Relaxed crystal structures

CoHfF6 (R-3m), relaxed in r2SCAN+U:
{"group": "R-3m", "cell": {"a": 5.731, "c": 13.81}, "sites": [["Co", "3a", 0, 0, 0], ["Hf", "3b", 0, 0, 0.5], ["F", "18h", 0.1645, 0.8355, 0.5835]]}

Cs2CoF6 (Fm-3m), relaxed in r2SCAN+U:
{"group": "Fm-3m", "cell": {"a": 8.906}, "sites": [["Co", "4a", 0, 0, 0], ["Cs", "8c", 0.25, 0.25, 0.25], ["F", "24e", 0.2012, 0, 0]]}

CoF3 (R-3c), no spin, relaxed in r2SCAN+U:
{"group": "R-3c", "cell": {"a": 4.664, "c": 12.703}, "sites": [["Co", "6b", 0, 0, 0], ["F", "18e", 0.6461, 0, 0.25]]}

Co2F7 (Cm), relaxed in r2SCAN+U:
{"group": "Cm", "cell": {"a": 11.176, "b": 5.685, "c": 4.735, "beta": 128.55}, "sites": [["Co", "2a", 0.874, 0, 0], ["Co", "2a", 0.1558, 0, 0.0437], ["F", "4b", 0.011, 0.2128, 0.0273], ["F", "4b", 0.7765, 0.2439, 0.0373], ["F", "2a", 0.0213, 0, 0.536], ["F", "2a", 0.7478, 0, 0.53], ["F", "2a", 0.2816, 0, 0.5105]]}

Co2F7 (Cm), relaxed in r2SCAN:
{"group": "Cm", "cell": {"a": 11.197, "b": 5.613, "c": 4.735, "beta": 128.46}, "sites": [["Co", "2a", 0.874, 0, 0], ["Co", "2a", 0.1557, 0, 0.0467], ["F", "4b", 1.0199, 0.2148, 0.0178], ["F", "4b", 0.7502, 0.2554, 0.9908], ["F", "2a", 0.0027, 0, 0.4948], ["F", "2a", 0.7554, 0, 0.5366], ["F", "2a", 0.2855, 0, 0.5141]]}

Co2F7 (Cm), relaxed in r2SCAN+U:
{"group": "Cm", "cell": {"a": 9.381, "b": 5.649, "c": 4.87, "beta": 91.25}, "sites": [["Co", "2a", 0.8684, 0, 0], ["Co", "2a", 0.1599, 0, -0.0195], ["F", "2a", 0.0179, 0, 0.7001], ["F", "4b", 0.0067, 0.2184, 0.1249], ["F", "4b", 0.7715, 0.2405, 0.8168], ["F", "2a", 0.7632, 0, 0.2882], ["F", "2a", 0.259, 0, 0.2837]]}

Co2F7 (P1), relaxed in r2SCAN+U:
{"group": "P1", "cell": {"a": 5.004, "b": 4.751, "c": 4.914, "alpha": 99.68, "beta": 93.67, "gamma": 101.93}, "sites": [["Co", "1a", 0, 0, 0], ["Co", "1a", 0.5684, 0.3179, 0.1759], ["F", "1a", 0.3062, 0.9407, 0.1802], ["F", "1a", 0.2286, 0.331, 0.9525], ["F", "1a", 0.6972, 0.1012, 0.8499], ["F", "1a", 0.9131, 0.2084, 0.3133], ["F", "1a", 0.7835, 0.6764, 0.0728], ["F", "1a", 0.0698, 0.8195, 0.6924], ["F", "1a", 0.5151, 0.4932, 0.4958]]}

Co2F7 (P1), relaxed in r2SCANh:
{"group": "P1", "cell": {"a": 4.975, "b": 4.734, "c": 4.95, "alpha": 99.43, "beta": 93.39, "gamma": 101.87}, "sites": [["Co", "1a", 0, 0, 0], ["Co", "1a", 0.5674, 0.3203, 0.1763], ["F", "1a", 0.3027, 0.9412, 0.1792], ["F", "1a", 0.2309, 0.3305, 0.953], ["F", "1a", 0.6982, 0.1004, 0.8536], ["F", "1a", 0.9112, 0.2072, 0.3089], ["F", "1a", 0.7825, 0.6745, 0.0705], ["F", "1a", 0.0697, 0.8241, 0.6956], ["F", "1a", 0.5133, 0.4907, 0.4926]]}

CoF3 (C2/c), relaxed in r2SCANh:
{"group": "C2/c", "cell": {"a": 8.609, "b": 5.048, "c": 5.237, "beta": 122.36}, "sites": [["Co", "4c", 0.25, 0.25, 0], ["F", "4e", 0, 0.6375, 0.25], ["F", "8f", 0.1946, 0.0594, 0.2409]]}
